Relaxed structures: P42/mnm Bi2MgO6(100) on I-42d SiO2(001)

1 cell of Bi2MgO6(100) on 2 of SiO2(001), with [010] along [100]; the film is strained by +1.2% and +0.1% in the plane and −0.6% along its normal. The learned potential PET-MAD placed the film on the substrate, for up to three pairs of terminations. DFT then relaxed up to 6 Å on each side of the interface, with the rest of the substrate held and the rest of the film rigid, and the same atoms of each slab alone.

The interface (20 Bi, 10 Mg, 100 O and 20 Si atoms), relaxed in r2SCAN+rVV10:
150
Lattice="4.8856 0 0 0 9.7713 0 0 0 56" pbc="T T F"
O 2.179 3.161 7.088
O 2.179 8.046 7.088
Si 2.685 4.274 7.975
Si 2.685 9.159 7.975
O 4.204 4.529 8.39
O 4.204 9.415 8.39
O 1.787 0.417 8.835
O 1.787 5.303 8.835
Si 0.332 0.199 9.514
Si 0.332 5.085 9.514
O 4.628 1.563 10.129
O 4.628 6.449 10.129
O 0.553 3.999 10.689
O 0.553 8.884 10.689
Si 0.057 2.606 11.322
Si 0.057 7.492 11.322
O 3.629 2.931 12.19
O 3.629 7.817 12.19
O 1.199 1.95 12.253
O 1.199 6.835 12.253
Si 2.443 2.443 13.156
Si 2.443 7.329 13.156
O 2.97 1.221 14.068
O 1.916 3.664 14.068
O 2.97 6.107 14.068
O 1.916 8.55 14.068
Si 2.443 0 14.98
Si 2.443 4.886 14.98
O 1.221 0.527 15.892
O 3.664 4.359 15.892
O 1.221 5.413 15.892
O 3.664 9.244 15.892
Si 0 0 16.805
Si 0 4.886 16.805
O 4.359 1.221 17.717
O 0.527 3.664 17.717
O 4.359 6.107 17.717
O 0.527 8.55 17.717
Si 0 2.443 18.629
Si 0 7.329 18.629
O 3.636 3.064 19.448
O 1.222 1.866 19.489
O 1.212 6.886 19.605
O 3.666 7.735 19.596
Si 2.475 2.391 20.354
Si 2.451 7.289 20.563
O 3.202 1.142 21.044
O 1.85 3.511 21.35
O 2.734 6.003 21.514
O 2.212 8.509 21.573
Si 2.749 0.121 22.224
Si 2.466 4.643 22.313
O 3.905 4.089 22.797
O 1.513 0.805 22.947
O 4.049 9.708 23.166
O 1.434 4.816 23.607
Si 0.083 3.945 23.993
Si 0.3 0.746 24.089
O 0.533 2.442 24.32
O 3.599 7.509 25.038
O 0.997 9.426 25.14
O 3.816 1.1 25.311
O 4.132 4.388 25.35
Bi 2.809 9.267 26.111
Mg 3.089 2.71 26.292
Bi 3.048 6.012 26.284
O 1.975 4.363 26.938
O 2.058 1.181 27.226
O 1.992 7.6 27.192
O 4.477 2.775 27.686
O 4.502 5.995 27.718
O 4.363 9.209 27.691
Bi 0.492 1.057 28.567
Bi 0.57 4.345 28.643
Mg 0.506 7.641 28.615
O 1.509 5.997 29.487
O 1.49 2.723 29.553
O 1.447 9.226 29.551
O 3.922 1.125 30.082
O 3.908 4.362 30.059
O 3.93 7.613 30.06
Mg 2.978 2.739 30.998
Bi 2.977 5.994 30.998
Bi 2.977 9.256 31
O 2.045 1.117 31.926
O 2.049 4.362 31.931
O 2.026 7.625 31.959
O 4.468 2.739 32.437
O 4.491 6.003 32.464
O 4.489 9.247 32.468
Bi 0.536 1.108 33.396
Bi 0.533 4.371 33.396
Mg 0.534 7.625 33.397
O 1.466 6.002 34.326
O 1.466 9.247 34.325
O 1.487 2.74 34.356
O 3.93 7.625 34.835
O 3.908 1.115 34.863
O 3.91 4.363 34.865
Mg 2.978 2.739 35.793
Bi 2.977 5.994 35.793
Bi 2.977 9.256 35.795
O 2.045 1.117 36.721
O 2.049 4.362 36.726
O 2.026 7.625 36.754
O 4.468 2.739 37.232
O 4.491 6.003 37.259
O 4.489 9.247 37.263
Bi 0.536 1.108 38.191
Bi 0.533 4.371 38.191
Mg 0.534 7.625 38.191
O 1.466 6.002 39.121
O 1.466 9.247 39.12
O 1.487 2.74 39.151
O 3.93 7.625 39.63
O 3.908 1.115 39.658
O 3.91 4.363 39.66
Mg 2.978 2.739 40.588
Bi 2.977 5.994 40.588
Bi 2.977 9.256 40.59
O 2.045 1.117 41.516
O 2.049 4.362 41.521
O 2.026 7.625 41.549
O 4.468 2.739 42.027
O 4.491 6.003 42.054
O 4.489 9.247 42.058
Bi 0.536 1.108 42.986
Bi 0.533 4.371 42.986
Mg 0.534 7.625 42.986
O 1.484 2.74 43.936
O 1.46 6.006 43.927
O 1.462 9.242 43.926
O 3.927 7.626 44.428
O 3.928 1.13 44.479
O 3.93 4.35 44.481
Mg 2.981 2.74 45.376
Bi 2.974 5.997 45.375
Bi 2.975 9.256 45.377
O 2.007 1.149 46.276
O 2.008 4.332 46.28
O 1.982 7.626 46.323
O 4.354 6.001 46.933
O 4.352 9.251 46.937
O 4.338 2.739 47.008
Bi 0.614 1.087 47.79
Bi 0.611 4.396 47.791
Mg 0.605 7.627 47.805
O 1.217 5.96 48.843
O 1.222 9.293 48.842
O 1.34 2.742 48.876

The strained slab of P42/mnm Bi2MgO6(100) alone (20 Bi, 10 Mg and 60 O atoms), relaxed in r2SCAN+rVV10:
90
Lattice="4.8856 0 0 0 9.7713 0 0 0 38.4" pbc="T T F"
O 3.824 7.622 7.338
O 3.657 1.068 7.356
O 3.658 4.404 7.356
Mg 3.046 2.736 8.396
Bi 3.075 5.975 8.406
Bi 3.075 9.269 8.406
O 1.913 7.621 9.184
O 1.916 1.101 9.27
O 1.915 4.371 9.268
O 4.427 2.735 9.882
O 4.454 6.033 9.93
O 4.455 9.21 9.93
Bi 0.541 1.106 10.817
Bi 0.54 4.365 10.816
Mg 0.554 7.621 10.821
O 1.502 6.013 11.72
O 1.503 9.229 11.72
O 1.494 2.736 11.769
O 3.924 1.116 12.28
O 3.924 4.354 12.28
O 3.949 7.621 12.271
Mg 2.986 2.735 13.205
Bi 2.986 5.99 13.205
Bi 2.986 9.252 13.207
O 2.053 1.113 14.133
O 2.057 4.358 14.138
O 2.034 7.621 14.166
O 4.476 2.735 14.644
O 4.5 5.999 14.671
O 4.497 9.243 14.674
Bi 0.544 1.104 15.603
Bi 0.542 4.367 15.602
Mg 0.543 7.621 15.603
O 1.475 5.998 16.532
O 1.475 9.243 16.532
O 1.495 2.736 16.563
O 3.939 7.621 17.042
O 3.916 1.111 17.07
O 3.919 4.359 17.072
Mg 2.986 2.735 18
Bi 2.986 5.99 18
Bi 2.986 9.252 18.002
O 2.053 1.113 18.928
O 2.057 4.358 18.933
O 2.034 7.621 18.961
O 4.476 2.735 19.439
O 4.5 5.999 19.466
O 4.497 9.243 19.47
Bi 0.544 1.104 20.398
Bi 0.542 4.367 20.398
Mg 0.543 7.621 20.398
O 1.475 5.998 21.328
O 1.475 9.243 21.327
O 1.495 2.736 21.358
O 3.939 7.621 21.837
O 3.916 1.111 21.865
O 3.919 4.359 21.867
Mg 2.986 2.735 22.795
Bi 2.986 5.99 22.795
Bi 2.986 9.252 22.797
O 2.053 1.113 23.723
O 2.057 4.358 23.728
O 2.034 7.621 23.756
O 4.476 2.735 24.234
O 4.5 5.999 24.261
O 4.497 9.243 24.265
Bi 0.544 1.104 25.193
Bi 0.542 4.367 25.193
Mg 0.543 7.621 25.193
O 1.493 2.736 26.143
O 1.468 6.002 26.134
O 1.471 9.239 26.133
O 3.935 7.622 26.635
O 3.937 1.126 26.686
O 3.938 4.346 26.688
Mg 2.989 2.736 27.583
Bi 2.982 5.993 27.582
Bi 2.984 9.252 27.584
O 2.015 1.145 28.483
O 2.017 4.328 28.487
O 1.99 7.622 28.53
O 4.362 5.997 29.14
O 4.361 9.247 29.144
O 4.346 2.735 29.215
Bi 0.622 1.083 29.997
Bi 0.62 4.392 29.997
Mg 0.613 7.623 30.012
O 1.226 5.956 31.049
O 1.23 9.289 31.049
O 1.348 2.738 31.082

The interface (20 Bi, 10 Mg, 100 O and 20 Si atoms), relaxed in r2SCAN+rVV10:
150
Lattice="4.8856 0 0 0 9.7713 0 0 0 56" pbc="T T F"
O 2.179 3.161 6.574
O 2.179 8.046 6.574
Si 2.685 4.274 7.46
Si 2.685 9.159 7.46
O 4.204 4.529 7.876
O 4.204 9.415 7.876
O 1.787 0.417 8.32
O 1.787 5.303 8.32
Si 0.332 0.199 8.999
Si 0.332 5.085 8.999
O 4.628 1.563 9.615
O 4.628 6.449 9.615
O 0.553 3.999 10.175
O 0.553 8.884 10.175
Si 0.057 2.606 10.808
Si 0.057 7.492 10.808
O 1.199 1.95 11.739
O 3.629 2.931 11.675
O 1.199 6.835 11.739
O 3.629 7.817 11.675
Si 2.443 2.443 12.641
Si 2.443 7.329 12.641
O 2.97 1.221 13.553
O 1.916 3.664 13.553
O 2.97 6.107 13.553
O 1.916 8.55 13.553
Si 2.443 0 14.466
Si 2.443 4.886 14.466
O 1.221 0.527 15.378
O 3.664 4.359 15.378
O 1.221 5.413 15.378
O 3.664 9.244 15.378
Si 0 0 16.29
Si 0 4.886 16.29
O 4.359 1.221 17.202
O 0.527 3.664 17.202
O 4.359 6.107 17.202
O 0.527 8.55 17.202
Si 0 2.443 18.115
Si 0 7.329 18.115
O 1.238 6.699 18.937
O 3.653 7.927 18.944
O 1.214 2.056 19.105
O 3.673 2.868 19.105
Si 2.418 7.37 19.809
Si 2.432 2.496 20.072
O 1.7 8.622 20.519
O 3.07 6.25 20.773
O 2.184 3.78 21.037
O 2.64 1.271 21.099
Si 2.265 9.589 21.686
Si 2.507 5.152 21.808
O 3.644 8.918 22.157
O 1.125 5.748 22.382
O 1.175 9.566 22.867
O 3.583 5.039 23.037
Si 4.648 8.989 23.417
Si 0.02 5.846 23.534
O 4.633 7.404 23.94
O 4.038 0.236 24.509
O 0.631 5.305 24.953
O 1.166 2.341 25.26
O 1.433 8.702 25.616
Bi 0.389 0.532 26.16
Mg 0.339 7.149 26.254
Bi 0.265 3.766 26.389
O 4.072 2.124 27.077
O 4.167 5.449 27.099
O 4.19 8.702 27.16
O 1.82 3.857 27.706
O 1.766 6.991 27.687
O 1.679 0.675 27.846
Bi 2.689 8.751 28.563
Mg 2.733 2.188 28.674
Bi 2.748 5.482 28.715
O 3.716 3.808 29.505
O 3.668 0.579 29.581
O 3.687 7.111 29.586
O 1.247 2.213 30.106
O 1.21 5.449 30.123
O 1.244 8.681 30.106
Bi 0.283 0.549 31.038
Bi 0.283 3.812 31.037
Mg 0.284 7.066 31.037
O 4.218 2.181 31.998
O 4.24 5.443 31.97
O 4.237 8.688 31.965
O 1.795 0.558 32.506
O 1.797 3.802 32.503
O 1.774 7.067 32.475
Mg 2.726 2.18 33.435
Bi 2.725 5.434 33.434
Bi 2.728 8.698 33.435
O 3.658 0.558 34.364
O 3.658 3.803 34.364
O 3.678 7.065 34.395
O 1.236 2.18 34.874
O 1.216 5.442 34.904
O 1.214 8.69 34.901
Bi 0.283 0.549 35.833
Bi 0.283 3.812 35.832
Mg 0.284 7.066 35.832
O 4.218 2.181 36.793
O 4.24 5.443 36.765
O 4.237 8.688 36.76
O 1.795 0.558 37.301
O 1.797 3.802 37.298
O 1.774 7.067 37.27
Mg 2.726 2.18 38.23
Bi 2.725 5.434 38.229
Bi 2.728 8.698 38.23
O 3.658 0.558 39.159
O 3.658 3.803 39.159
O 3.678 7.065 39.19
O 1.236 2.18 39.669
O 1.216 5.442 39.699
O 1.214 8.69 39.696
Bi 0.283 0.549 40.628
Bi 0.283 3.812 40.627
Mg 0.284 7.066 40.627
O 4.218 2.181 41.588
O 4.24 5.443 41.56
O 4.237 8.688 41.555
O 1.795 0.558 42.096
O 1.797 3.802 42.093
O 1.774 7.067 42.066
Mg 2.726 2.18 43.025
Bi 2.725 5.434 43.024
Bi 2.728 8.698 43.025
O 3.642 0.556 44.006
O 3.611 3.776 43.979
O 3.656 7.07 44.025
O 1.268 2.175 44.509
O 1.169 5.477 44.458
O 1.254 8.665 44.566
Bi 0.319 0.537 45.397
Bi 0.247 3.847 45.377
Mg 0.292 7.039 45.495
O 4.28 2.131 46.393
O 4.211 5.41 46.432
O 4.307 8.708 46.457
O 1.721 3.848 46.8
O 1.855 7.062 46.989
O 1.752 0.569 47.064
Mg 2.648 2.289 47.443
Bi 2.767 8.69 47.864
Bi 2.75 5.246 47.995
O 3.293 3.482 48.845
O 4.641 6.454 49.071
O 0.705 5.655 49.413

The strained slab of P42/mnm Bi2MgO6(100) alone (20 Bi, 10 Mg and 60 O atoms), relaxed in r2SCAN+rVV10:
90
Lattice="4.8856 0 0 0 9.7713 0 0 0 38.4" pbc="T T F"
O 0.439 7.451 6.992
O 1.124 8.587 7.017
O 1.379 2.009 7.252
Bi 0.438 3.758 8.127
Bi 0.38 0.54 8.284
Mg 0.052 7.057 8.919
O 4.193 2.197 9.054
O 4.064 5.371 9.169
O 4.099 8.762 9.233
O 1.762 0.537 9.827
O 1.754 3.773 9.764
O 1.774 7.074 9.794
Mg 2.761 2.18 10.653
Bi 2.723 5.379 10.727
Bi 2.716 8.711 10.794
O 3.681 0.582 11.644
O 3.773 7.058 11.575
O 3.673 3.763 11.651
O 1.238 2.177 12.159
O 1.224 5.453 12.178
O 1.215 8.666 12.215
Bi 0.287 0.55 13.132
Bi 0.287 3.812 13.13
Mg 0.287 7.067 13.13
O 4.221 2.181 14.092
O 4.244 5.444 14.063
O 4.24 8.689 14.059
O 1.799 0.558 14.6
O 1.801 3.803 14.596
O 1.778 7.067 14.569
Mg 2.73 2.181 15.529
Bi 2.729 5.435 15.528
Bi 2.731 8.698 15.529
O 3.662 0.559 16.457
O 3.662 3.804 16.458
O 3.682 7.066 16.488
O 1.24 2.181 16.967
O 1.22 5.443 16.998
O 1.218 8.691 16.995
Bi 0.287 0.55 17.927
Bi 0.287 3.812 17.925
Mg 0.287 7.067 17.925
O 4.221 2.181 18.887
O 4.244 5.444 18.858
O 4.24 8.689 18.854
O 1.799 0.558 19.395
O 1.801 3.803 19.391
O 1.778 7.067 19.364
Mg 2.73 2.181 20.324
Bi 2.729 5.435 20.323
Bi 2.731 8.698 20.324
O 3.662 0.559 21.252
O 3.662 3.804 21.253
O 3.682 7.066 21.283
O 1.24 2.181 21.762
O 1.22 5.443 21.793
O 1.218 8.691 21.79
Bi 0.287 0.55 22.722
Bi 0.287 3.812 22.72
Mg 0.287 7.067 22.72
O 4.24 8.689 23.649
O 4.221 2.181 23.682
O 4.244 5.444 23.653
O 1.799 0.558 24.19
O 1.801 3.803 24.186
O 1.778 7.067 24.159
Mg 2.73 2.181 25.119
Bi 2.729 5.435 25.118
Bi 2.731 8.698 25.119
O 3.646 0.556 26.1
O 3.615 3.777 26.073
O 3.66 7.071 26.118
O 1.272 2.176 26.602
O 1.173 5.478 26.552
O 1.258 8.666 26.66
Bi 0.323 0.537 27.491
Bi 0.251 3.848 27.471
Mg 0.295 7.04 27.588
O 4.284 2.131 28.487
O 4.215 5.41 28.526
O 4.311 8.709 28.551
O 1.725 3.849 28.894
O 1.859 7.062 29.083
O 1.756 0.57 29.158
Mg 2.652 2.29 29.537
Bi 2.771 8.691 29.958
Bi 2.754 5.247 30.088
O 3.297 3.482 30.938
O 4.645 6.455 31.165
O 0.709 5.656 31.507
